Relaxed structures from a DFT study of the etch step (*Si)(*SiF)2SiF + MeOH(g) → (*Si)(*SiF)2Si(OCH3) + HF(g) (MeOH replacing F) on Si(110), with one F on each top Si atom

They can include metastable forms, forms that only their symmetry keeps from distorting, and reference structures, such as a clean host or a free molecule. Many lattices were held, and may come from another functional. Learned potentials proposed many of the starting structures, and made any amorphous part.

A slab (1 C, 12 F, 16 H, 1 O and 60 Si atoms), relaxed in r2SCAN+rVV10 with the first 24 atoms held:
90
Lattice="11.531 0 0 0 10.8715 0 0 0 27.5" pbc="T T F"
H 0 0.874 6
H 3.844 0.874 6
H 7.687 0.874 6
H 1.922 3.203 6
H 5.766 3.203 6
H 9.609 3.203 6
H 0 6.309 6
H 3.844 6.309 6
H 7.687 6.309 6
H 1.922 8.639 6
H 5.766 8.639 6
H 9.609 8.639 6
Si 0 0 7.214
Si 3.844 0 7.214
Si 7.687 0 7.214
Si 1.922 4.077 7.214
Si 5.766 4.077 7.214
Si 9.609 4.077 7.214
Si 0 5.436 7.214
Si 3.844 5.436 7.214
Si 7.687 5.436 7.214
Si 1.922 9.513 7.214
Si 5.766 9.513 7.214
Si 9.609 9.513 7.214
Si 0 1.356 9.127
Si 3.843 1.355 9.129
Si 7.687 1.355 9.129
Si 1.922 2.714 9.126
Si 5.765 2.711 9.116
Si 9.609 2.714 9.126
Si 0.001 6.798 9.126
Si 3.842 6.801 9.122
Si 7.689 6.801 9.121
Si 1.922 8.158 9.128
Si 5.766 8.157 9.126
Si 9.61 8.158 9.128
Si 1.925 4.079 11.038
Si 5.766 4.082 11.016
Si 9.608 4.08 11.038
Si 0.001 5.43 11.037
Si 3.846 5.434 11.029
Si 7.685 5.433 11.028
Si 5.766 9.515 11.047
Si 9.606 9.514 11.05
Si 0.002 10.865 11.046
Si 3.846 0.003 11.055
Si 7.685 0.003 11.055
Si 1.927 9.512 11.05
Si 0.001 1.365 12.953
Si 3.861 1.38 12.965
Si 7.67 1.38 12.966
Si 1.926 2.727 12.96
Si 9.607 2.725 12.957
Si 5.765 2.781 12.958
Si 0.002 6.78 12.958
Si 3.851 6.766 12.962
Si 7.682 6.771 12.957
Si 1.928 8.138 12.962
Si 5.765 8.147 12.962
Si 9.607 8.138 12.959
Si 1.922 4.08 14.891
Si 5.77 4.09 14.945
Si 9.61 4.081 14.884
Si 0.001 5.424 14.886
Si 3.844 5.424 14.913
Si 7.691 5.427 14.901
Si 1.921 9.521 14.868
Si 5.767 9.53 14.874
Si 9.614 9.518 14.865
Si 0 10.866 14.865
Si 3.841 10.867 14.876
Si 7.695 10.865 14.876
F 5.782 2.845 15.973
F 3.764 6.468 16.132
F 7.777 6.464 16.127
F 3.806 0.893 16.209
F 7.737 0.886 16.212
F 11.525 0.925 16.175
F 1.912 3.121 16.182
F 9.611 3.128 16.181
F 11.528 6.379 16.18
F 1.911 8.611 16.193
F 5.767 8.597 16.189
F 9.622 8.61 16.191
O 5.748 4.877 17.431
H 5.663 6.871 17.829
H 5.863 4.035 17.884
C 5.856 5.951 18.374
H 6.861 5.992 18.803
H 5.111 5.839 19.167

A slab (1 C, 12 F, 16 H, 1 O and 60 Si atoms), relaxed in r2SCAN+rVV10 with the first 24 atoms held:
90
Lattice="11.531 0 0 0 10.8715 0 0 0 27.5" pbc="T T F"
H 0 0.874 6
H 3.844 0.874 6
H 7.687 0.874 6
H 1.922 3.203 6
H 5.766 3.203 6
H 9.609 3.203 6
H 0 6.309 6
H 3.844 6.309 6
H 7.687 6.309 6
H 1.922 8.639 6
H 5.766 8.639 6
H 9.609 8.639 6
Si 0 0 7.214
Si 3.844 0 7.214
Si 7.687 0 7.214
Si 1.922 4.077 7.214
Si 5.766 4.077 7.214
Si 9.609 4.077 7.214
Si 0 5.436 7.214
Si 3.844 5.436 7.214
Si 7.687 5.436 7.214
Si 1.922 9.513 7.214
Si 5.766 9.513 7.214
Si 9.609 9.513 7.214
Si 0 1.372 9.113
Si 3.848 1.357 9.133
Si 7.684 1.357 9.134
Si 1.93 2.714 9.12
Si 5.765 2.719 9.139
Si 9.602 2.714 9.12
Si 0.001 6.793 9.127
Si 3.85 6.793 9.125
Si 7.682 6.794 9.122
Si 1.926 8.152 9.121
Si 5.766 8.161 9.13
Si 9.606 8.152 9.122
Si 0 0.014 11.019
Si 1.935 4.064 11.039
Si 9.599 4.063 11.04
Si 0.002 5.395 11.02
Si 3.854 5.425 11.038
Si 7.679 5.421 11.029
Si 1.92 9.537 11.017
Si 5.765 9.535 11.041
Si 9.613 9.535 11.019
Si 3.847 0.02 11.071
Si 7.685 0.017 11.07
Si 5.766 4.055 11.084
Si 0.004 1.352 12.948
Si 0.002 6.75 12.919
Si 3.835 6.843 12.907
Si 7.691 6.84 12.893
Si 1.888 8.145 12.893
Si 9.642 8.138 12.894
Si 3.852 1.339 13.035
Si 7.685 1.336 13.035
Si 1.932 2.706 12.961
Si 9.605 2.704 12.962
Si 5.765 8.197 12.963
Si 5.771 2.725 13.051
Si 3.806 5.514 14.825
Si 7.736 5.521 14.814
Si 1.891 9.457 14.821
Si 9.646 9.452 14.82
Si 0.001 10.834 14.842
Si 1.937 4.098 14.859
Si 9.602 4.105 14.852
Si 5.77 4.265 14.873
Si 0.006 5.419 14.869
Si 5.77 9.507 14.942
Si 3.792 10.798 14.948
Si 7.749 10.798 14.949
F 5.773 1.26 15.811
F 11.521 0.916 16.138
F 7.778 6.45 16.13
F 1.845 8.493 16.108
F 9.699 8.499 16.115
H 5.759 2.198 16.222
F 1.992 3.196 16.188
F 9.516 3.22 16.195
F -0.001 6.345 16.18
F 3.792 6.408 16.165
F 5.771 8.486 16.186
F 3.405 0.733 16.288
F 8.142 0.736 16.286
O 5.72 3.503 16.392
H 7.334 3.98 17.625
C 6.248 4.088 17.609
H 5.968 5.141 17.657
H 5.801 3.544 18.439

A slab (1 C, 12 F, 16 H, 1 O and 60 Si atoms), relaxed in r2SCAN+rVV10 with the first 24 atoms held:
90
Lattice="11.531 0 0 0 10.8715 0 0 0 27.5" pbc="T T F"
H 0 0.874 6
H 3.844 0.874 6
H 7.687 0.874 6
H 1.922 3.203 6
H 5.766 3.203 6
H 9.609 3.203 6
H 0 6.309 6
H 3.844 6.309 6
H 7.687 6.309 6
H 1.922 8.639 6
H 5.766 8.639 6
H 9.609 8.639 6
Si 0 0 7.214
Si 3.844 0 7.214
Si 7.687 0 7.214
Si 1.922 4.077 7.214
Si 5.766 4.077 7.214
Si 9.609 4.077 7.214
Si 0 5.436 7.214
Si 3.844 5.436 7.214
Si 7.687 5.436 7.214
Si 1.922 9.513 7.214
Si 5.766 9.513 7.214
Si 9.609 9.513 7.214
Si 3.844 1.355 9.129
Si 7.687 1.356 9.127
Si 11.53 1.354 9.128
Si 1.921 2.715 9.128
Si 5.764 2.712 9.118
Si 9.61 2.712 9.118
Si -0.001 6.798 9.125
Si 3.844 6.799 9.124
Si 7.687 6.8 9.122
Si 1.921 8.156 9.125
Si 5.766 8.157 9.129
Si 9.609 8.157 9.131
Si 1.92 4.085 11.038
Si 5.768 4.084 11.021
Si 9.604 4.083 11.019
Si 3.845 5.435 11.036
Si 7.686 5.438 11.033
Si 11.526 5.436 11.04
Si 1.922 9.519 11.039
Si 7.685 10.866 11.045
Si 11.525 10.865 11.049
Si 5.769 9.504 11.059
Si 9.603 9.504 11.061
Si 3.849 10.868 11.05
Si 5.767 2.742 12.942
Si 9.601 2.731 12.931
Si 1.922 8.148 12.945
Si 3.845 1.371 12.96
Si 7.681 1.363 12.955
Si 11.527 1.369 12.958
Si 1.919 2.732 12.958
Si 7.684 6.713 13
Si 3.849 6.792 12.956
Si 11.523 6.798 12.956
Si 5.79 8.133 12.977
Si 9.578 8.133 12.981
Si 7.685 0.003 14.884
Si 1.919 4.094 14.884
Si 5.749 4.077 14.885
Si 9.623 4.069 14.864
Si 3.841 5.436 14.882
Si 11.527 5.432 14.872
Si 1.92 9.512 14.858
Si 5.763 9.526 14.888
Si 9.609 9.528 14.891
Si 0.005 10.863 14.87
Si 3.836 10.862 14.871
Si 7.689 5.385 15.009
F 7.711 6.639 16.016
F 5.666 3.015 16.098
F 9.736 3.017 16.086
F 0.034 0.898 16.196
F 3.804 0.903 16.193
F 7.684 0.964 16.183
F 1.911 3.148 16.184
F 3.844 6.39 16.175
F 11.493 6.362 16.186
F 1.916 8.573 16.163
F 5.738 8.627 16.218
F 9.643 8.637 16.228
H 7.597 3.456 17.299
O 7.637 4.421 17.274
H 9.548 4.465 18.135
H 8.587 5.968 18.195
C 8.549 4.884 18.284
H 8.177 4.612 19.274

A slab (1 C, 12 F, 16 H, 1 O and 60 Si atoms), relaxed in r2SCAN+rVV10 with the first 24 atoms held:
90
Lattice="11.531 0 0 0 10.8715 0 0 0 27.5" pbc="T T F"
H 0 0.874 6
H 3.844 0.874 6
H 7.687 0.874 6
H 1.922 3.203 6
H 5.766 3.203 6
H 9.609 3.203 6
H 0 6.309 6
H 3.844 6.309 6
H 7.687 6.309 6
H 1.922 8.639 6
H 5.766 8.639 6
H 9.609 8.639 6
Si 0 0 7.214
Si 3.844 0 7.214
Si 7.687 0 7.214
Si 1.922 4.077 7.214
Si 5.766 4.077 7.214
Si 9.609 4.077 7.214
Si 0 5.436 7.214
Si 3.844 5.436 7.214
Si 7.687 5.436 7.214
Si 1.922 9.513 7.214
Si 5.766 9.513 7.214
Si 9.609 9.513 7.214
Si 0 1.356 9.127
Si 3.843 1.356 9.129
Si 7.687 1.356 9.129
Si 1.922 2.714 9.125
Si 5.765 2.712 9.118
Si 9.609 2.714 9.126
Si 0 6.799 9.125
Si 3.843 6.801 9.121
Si 7.689 6.801 9.122
Si 1.922 8.158 9.128
Si 5.765 8.157 9.126
Si 9.609 8.158 9.128
Si 1.924 4.081 11.037
Si 5.765 4.082 11.021
Si 9.607 4.081 11.037
Si 0 5.431 11.037
Si 3.846 5.434 11.029
Si 7.685 5.434 11.029
Si 5.765 9.515 11.047
Si 0 10.866 11.045
Si 3.846 0.004 11.056
Si 7.684 0.004 11.055
Si 1.925 9.514 11.051
Si 9.605 9.514 11.051
Si 0 1.368 12.951
Si 3.86 1.381 12.967
Si 7.67 1.381 12.967
Si 1.925 2.728 12.957
Si 9.605 2.726 12.956
Si 5.765 2.781 12.964
Si 0 6.78 12.958
Si 3.85 6.768 12.96
Si 7.68 6.77 12.96
Si 1.927 8.138 12.96
Si 5.764 8.147 12.962
Si 9.604 8.138 12.96
Si 1.922 4.081 14.888
Si 9.606 4.08 14.885
Si 3.841 5.429 14.911
Si 7.688 5.429 14.908
Si 11.529 5.421 14.886
Si 1.918 9.521 14.867
Si 5.766 9.53 14.872
Si 9.612 9.52 14.866
Si -0.001 10.868 14.861
Si 3.838 10.866 14.877
Si 7.693 10.866 14.876
Si 5.765 4.093 14.952
F 5.771 2.857 15.99
F 3.755 6.476 16.128
F 7.775 6.464 16.135
F 3.807 0.89 16.211
F 7.728 0.888 16.212
F 11.527 0.927 16.172
F 1.919 3.122 16.179
F 9.605 3.126 16.18
F 11.525 6.377 16.178
F 1.904 8.613 16.192
F 5.767 8.598 16.187
F 9.626 8.612 16.192
O 5.732 4.901 17.436
H 5.692 6.899 17.817
H 5.798 4.058 17.898
C 5.794 5.977 18.382
H 6.756 5.979 18.903
H 4.975 5.902 19.102

A slab (1 C, 12 F, 16 H, 1 O and 60 Si atoms), relaxed in r2SCAN+rVV10 with the first 24 atoms held:
90
Lattice="11.531 0 0 0 10.8715 0 0 0 27.5" pbc="T T F"
H 0 0.874 6
H 3.844 0.874 6
H 7.687 0.874 6
H 1.922 3.203 6
H 5.766 3.203 6
H 9.609 3.203 6
H 0 6.309 6
H 3.844 6.309 6
H 7.687 6.309 6
H 1.922 8.639 6
H 5.766 8.639 6
H 9.609 8.639 6
Si 0 0 7.214
Si 3.844 0 7.214
Si 7.687 0 7.214
Si 1.922 4.077 7.214
Si 5.766 4.077 7.214
Si 9.609 4.077 7.214
Si 0 5.436 7.214
Si 3.844 5.436 7.214
Si 7.687 5.436 7.214
Si 1.922 9.513 7.214
Si 5.766 9.513 7.214
Si 9.609 9.513 7.214
Si -0.001 1.357 9.125
Si 3.844 1.356 9.129
Si 7.685 1.356 9.13
Si 1.922 2.714 9.125
Si 5.765 2.714 9.121
Si 9.608 2.713 9.125
Si 0 6.798 9.127
Si 3.843 6.801 9.119
Si 7.688 6.801 9.118
Si 1.922 8.158 9.129
Si 5.765 8.157 9.126
Si 9.608 8.158 9.129
Si 1.924 4.078 11.037
Si 5.764 4.075 11.032
Si 9.605 4.078 11.038
Si 0 5.427 11.037
Si 3.847 5.43 11.023
Si 7.682 5.43 11.02
Si 1.927 9.517 11.049
Si 5.763 9.518 11.046
Si 9.604 9.518 11.049
Si 0.001 10.865 11.041
Si 3.847 0.01 11.059
Si 7.681 0.007 11.06
Si 0.001 1.364 12.947
Si 3.846 6.77 12.946
Si 7.678 6.779 12.936
Si 3.87 1.381 12.977
Si 7.658 1.38 12.977
Si 1.927 2.722 12.957
Si 9.603 2.715 12.954
Si 5.764 2.798 12.998
Si 11.529 6.781 12.955
Si 1.923 8.141 12.958
Si 9.605 8.141 12.956
Si 5.761 8.15 12.958
Si 1.915 4.077 14.883
Si 9.605 4.08 14.871
Si 3.829 5.428 14.887
Si 7.698 5.439 14.869
Si 11.526 5.421 14.882
Si 1.916 9.52 14.868
Si 5.766 9.513 14.884
Si 9.614 9.518 14.865
Si 3.842 10.859 14.885
Si 7.691 10.858 14.886
Si 11.529 10.868 14.858
Si 5.768 4.118 15.01
F 5.795 2.849 16
F 3.758 6.487 16.105
F 7.81 6.484 16.097
F 3.808 0.884 16.217
F 7.734 0.876 16.224
F 11.518 0.933 16.165
F 1.912 3.123 16.177
F 9.58 3.149 16.184
F 11.517 6.368 16.18
F 1.898 8.606 16.19
F 5.77 8.552 16.183
F 9.638 8.613 16.193
O 5.715 5.041 17.27
H 5.626 6.001 17.328
H 6.775 3.522 18.118
H 7.574 5.114 18.235
C 6.619 4.585 18.292
H 6.17 4.731 19.277

A slab (1 C, 12 F, 16 H, 1 O and 60 Si atoms), relaxed in r2SCAN+rVV10 with the first 24 atoms held:
90
Lattice="11.531 0 0 0 10.8715 0 0 0 27.5" pbc="T T F"
H 0 0.874 6
H 3.844 0.874 6
H 7.687 0.874 6
H 1.922 3.203 6
H 5.766 3.203 6
H 9.609 3.203 6
H 0 6.309 6
H 3.844 6.309 6
H 7.687 6.309 6
H 1.922 8.639 6
H 5.766 8.639 6
H 9.609 8.639 6
Si 0 0 7.214
Si 3.844 0 7.214
Si 7.687 0 7.214
Si 1.922 4.077 7.214
Si 5.766 4.077 7.214
Si 9.609 4.077 7.214
Si 0 5.436 7.214
Si 3.844 5.436 7.214
Si 7.687 5.436 7.214
Si 1.922 9.513 7.214
Si 5.766 9.513 7.214
Si 9.609 9.513 7.214
Si 0 1.356 9.127
Si 3.844 1.356 9.129
Si 7.687 1.356 9.129
Si 1.922 2.714 9.125
Si 5.765 2.713 9.119
Si 9.609 2.714 9.126
Si 0 6.799 9.125
Si 3.843 6.801 9.122
Si 7.689 6.801 9.122
Si 1.922 8.158 9.129
Si 5.766 8.157 9.126
Si 9.609 8.158 9.128
Si 1.923 4.081 11.037
Si 5.765 4.082 11.022
Si 9.607 4.08 11.037
Si -0.001 5.431 11.037
Si 3.846 5.434 11.03
Si 7.685 5.434 11.029
Si 5.766 9.515 11.048
Si -0.001 10.866 11.046
Si 3.847 0.004 11.056
Si 7.684 0.004 11.055
Si 1.926 9.514 11.051
Si 9.605 9.514 11.051
Si 3.86 1.382 12.966
Si 7.67 1.38 12.966
Si 11.53 1.367 12.953
Si 1.924 2.727 12.956
Si 9.605 2.728 12.959
Si 5.766 2.78 12.965
Si -0.001 6.782 12.958
Si 3.85 6.769 12.961
Si 7.681 6.766 12.962
Si 1.927 8.139 12.961
Si 5.766 8.146 12.962
Si 9.603 8.138 12.961
Si 1.921 4.081 14.885
Si 9.607 4.081 14.889
Si 3.84 5.428 14.909
Si 7.688 5.429 14.914
Si 11.53 5.424 14.884
Si 1.919 9.521 14.868
Si 5.764 9.53 14.872
Si 9.612 9.52 14.869
Si 0 10.867 14.864
Si 3.838 10.868 14.875
Si 7.692 10.865 14.877
Si 5.764 4.092 14.953
F 5.758 2.863 15.998
F 3.754 6.461 16.137
F 7.773 6.477 16.13
F 0.001 0.925 16.176
F 3.806 0.891 16.21
F 7.724 0.892 16.209
F 1.916 3.124 16.178
F 9.617 3.122 16.18
F 0 6.381 16.176
F 1.91 8.613 16.194
F 5.758 8.597 16.186
F 9.624 8.612 16.194
O 5.806 4.91 17.455
H 5.902 6.904 17.844
H 5.68 4.072 17.911
C 5.691 5.99 18.392
H 4.679 6.043 18.804
H 6.421 5.875 19.198

A slab (1 C, 11 F, 15 H, 1 O and 60 Si atoms), relaxed in r2SCAN+rVV10 with the first 24 atoms held:
88
Lattice="11.531 0 0 0 10.8715 0 0 0 27.5" pbc="T T F"
H 0 0.874 6
H 3.844 0.874 6
H 7.687 0.874 6
H 1.922 3.203 6
H 5.766 3.203 6
H 9.609 3.203 6
H 0 6.309 6
H 3.844 6.309 6
H 7.687 6.309 6
H 1.922 8.639 6
H 5.766 8.639 6
H 9.609 8.639 6
Si 0 0 7.214
Si 3.844 0 7.214
Si 7.687 0 7.214
Si 1.922 4.077 7.214
Si 5.766 4.077 7.214
Si 9.609 4.077 7.214
Si 0 5.436 7.214
Si 3.844 5.436 7.214
Si 7.687 5.436 7.214
Si 1.922 9.513 7.214
Si 5.766 9.513 7.214
Si 9.609 9.513 7.214
Si 0.001 1.361 9.125
Si 3.843 1.357 9.13
Si 7.688 1.357 9.129
Si 1.924 2.717 9.125
Si 5.765 2.714 9.118
Si 9.608 2.716 9.126
Si 0.001 6.795 9.126
Si 3.844 6.798 9.126
Si 7.688 6.797 9.125
Si 1.922 8.154 9.125
Si 5.766 8.156 9.127
Si 9.61 8.153 9.125
Si 1.925 4.078 11.041
Si 5.764 4.081 11.023
Si 9.607 4.078 11.041
Si 0.001 5.428 11.038
Si 3.845 5.437 11.041
Si 7.686 5.434 11.039
Si 1.922 9.515 11.041
Si 5.766 9.519 11.044
Si 9.611 9.516 11.039
Si 0.001 10.87 11.04
Si 3.843 0 11.054
Si 7.69 0 11.052
Si 5.766 2.729 12.932
Si 9.614 8.148 12.948
Si 0.002 1.355 12.959
Si 3.848 1.359 12.978
Si 7.685 1.361 12.974
Si 1.924 2.722 12.962
Si 9.611 2.721 12.962
Si 0.002 6.779 12.958
Si 3.848 6.792 12.964
Si 7.686 6.794 12.957
Si 1.92 8.148 12.952
Si 5.766 8.164 12.963
Si 5.775 4.046 14.871
Si 1.934 4.088 14.884
Si 9.606 4.092 14.88
Si 0.006 5.421 14.887
Si 3.866 5.42 14.882
Si 7.678 5.425 14.872
Si 1.92 9.508 14.873
Si 5.767 9.524 14.892
Si 9.612 9.506 14.868
Si 0 10.855 14.877
Si 3.837 10.856 14.902
Si 7.697 10.856 14.894
O 5.778 2.922 16.06
F 3.785 0.864 16.245
F 7.759 0.869 16.235
F 11.524 0.933 16.174
F 1.939 3.136 16.18
F 9.577 3.149 16.185
F 0.003 6.374 16.181
F 3.861 6.356 16.191
F 7.675 6.357 16.184
F 1.923 8.559 16.17
F 5.768 8.567 16.184
F 9.607 8.559 16.166
C 6.089 3.162 17.439
H 7.174 3.196 17.572
H 5.641 4.099 17.786
H 5.679 2.331 18.011

A slab (1 C, 11 F, 15 H, 1 O and 60 Si atoms), relaxed in r2SCAN+rVV10 with the first 24 atoms held:
88
Lattice="11.531 0 0 0 10.8715 0 0 0 27.5" pbc="T T F"
H 0 0.874 6
H 3.844 0.874 6
H 7.687 0.874 6
H 1.922 3.203 6
H 5.766 3.203 6
H 9.609 3.203 6
H 0 6.31 6
H 3.844 6.31 6
H 7.687 6.31 6
H 1.922 8.639 6
H 5.766 8.639 6
H 9.609 8.639 6
Si 0 0 7.214
Si 3.844 0 7.214
Si 7.687 0 7.214
Si 1.922 4.077 7.214
Si 5.766 4.077 7.214
Si 9.609 4.077 7.214
Si 0 5.436 7.214
Si 3.844 5.436 7.214
Si 7.687 5.436 7.214
Si 1.922 9.513 7.214
Si 5.766 9.513 7.214
Si 9.609 9.513 7.214
Si 0 1.36 9.125
Si 3.843 1.357 9.131
Si 7.688 1.357 9.131
Si 1.923 2.717 9.126
Si 5.766 2.713 9.117
Si 9.608 2.716 9.126
Si 0 6.795 9.126
Si 3.843 6.798 9.126
Si 7.688 6.798 9.126
Si 1.922 8.154 9.125
Si 5.766 8.156 9.128
Si 9.61 8.154 9.125
Si 1.924 4.078 11.042
Si 5.764 4.081 11.019
Si 9.606 4.078 11.042
Si 0 5.427 11.039
Si 3.844 5.436 11.041
Si 7.685 5.435 11.04
Si 1.921 9.514 11.041
Si 5.766 9.519 11.045
Si 9.611 9.514 11.04
Si 0.001 10.87 11.041
Si 3.842 0 11.055
Si 7.69 -0.001 11.054
Si 5.765 2.728 12.926
Si 0.001 1.354 12.96
Si 3.847 1.359 12.979
Si 7.684 1.36 12.977
Si 1.922 2.722 12.963
Si 9.61 2.721 12.963
Si 0.001 6.778 12.959
Si 3.848 6.791 12.965
Si 7.684 6.792 12.961
Si 1.919 8.146 12.952
Si 9.613 8.146 12.95
Si 5.766 8.165 12.965
Si 5.769 4.041 14.866
Si 1.932 4.087 14.885
Si 9.603 4.09 14.883
Si 0.003 5.419 14.889
Si 3.863 5.419 14.882
Si 7.673 5.421 14.877
Si 1.92 9.506 14.872
Si 5.766 9.525 14.895
Si 9.611 9.507 14.87
Si 0 10.853 14.877
Si 3.835 10.855 14.903
Si 7.696 10.857 14.9
O 5.758 2.894 16.034
F 7.76 0.866 16.244
F 11.529 0.93 16.175
F 1.942 3.138 16.184
F 9.577 3.146 16.187
F 0.002 6.37 16.184
F 3.862 6.354 16.193
F 7.671 6.355 16.187
F 1.922 8.557 16.17
F 5.766 8.569 16.188
F 9.607 8.559 16.168
F 3.775 0.857 16.25
C 5.931 3.113 17.439
H 6.993 3.244 17.667
H 5.367 3.99 17.773
H 5.557 2.227 17.951

A slab (1 C, 11 F, 15 H, 1 O and 60 Si atoms), relaxed in r2SCAN+rVV10 with the first 24 atoms held:
88
Lattice="11.531 0 0 0 10.8715 0 0 0 27.5" pbc="T T F"
H 0 0.874 6
H 3.844 0.874 6
H 7.687 0.874 6
H 1.922 3.203 6
H 5.766 3.203 6
H 9.609 3.203 6
H 0 6.309 6
H 3.844 6.309 6
H 7.687 6.309 6
H 1.922 8.639 6
H 5.766 8.639 6
H 9.609 8.639 6
Si 0 0 7.214
Si 3.844 0 7.214
Si 7.687 0 7.214
Si 1.922 4.077 7.214
Si 5.766 4.077 7.214
Si 9.609 4.077 7.214
Si 0 5.436 7.214
Si 3.844 5.436 7.214
Si 7.687 5.436 7.214
Si 1.922 9.513 7.214
Si 5.766 9.513 7.214
Si 9.609 9.513 7.214
Si 0 1.361 9.125
Si 3.843 1.356 9.131
Si 7.688 1.357 9.129
Si 1.923 2.716 9.126
Si 5.766 2.714 9.116
Si 9.608 2.717 9.125
Si 0 6.794 9.126
Si 3.843 6.797 9.125
Si 7.687 6.797 9.125
Si 1.921 8.153 9.124
Si 5.765 8.155 9.127
Si 9.61 8.153 9.125
Si 1.924 4.077 11.042
Si 5.765 4.082 11.019
Si 9.607 4.078 11.041
Si 0 5.427 11.039
Si 3.844 5.436 11.039
Si 7.686 5.436 11.04
Si 1.92 9.515 11.038
Si 5.766 9.518 11.045
Si 9.61 9.513 11.04
Si 0 10.869 11.039
Si 3.842 10.87 11.054
Si 7.69 10.87 11.051
Si 5.765 2.726 12.923
Si 1.917 8.146 12.946
Si 0.001 1.353 12.958
Si 3.847 1.357 12.979
Si 7.685 1.358 12.973
Si 1.923 2.72 12.962
Si 9.61 2.719 12.961
Si -0.001 6.778 12.959
Si 3.847 6.795 12.958
Si 7.683 6.79 12.963
Si 9.611 8.146 12.951
Si 5.766 8.166 12.966
Si 5.761 4.041 14.859
Si 1.933 4.089 14.882
Si 9.603 4.087 14.881
Si 0.002 5.419 14.888
Si 3.861 5.425 14.873
Si 7.67 5.414 14.876
Si 1.918 9.503 14.867
Si 5.767 9.526 14.897
Si 9.611 9.508 14.871
Si 0.001 10.853 14.876
Si 3.833 10.852 14.902
Si 7.697 10.859 14.898
O 5.727 2.898 16.029
F 0.004 0.931 16.173
F 3.766 0.853 16.25
F 7.756 0.878 16.235
F 1.955 3.145 16.184
F 9.585 3.143 16.184
F 7.668 6.347 16.188
F -0.001 6.369 16.184
F 3.862 6.36 16.183
F 1.921 8.552 16.164
F 5.771 8.571 16.19
F 9.607 8.559 16.168
C 5.791 3.145 17.44
H 5.258 4.065 17.706
H 6.836 3.221 17.752
H 5.318 2.3 17.938
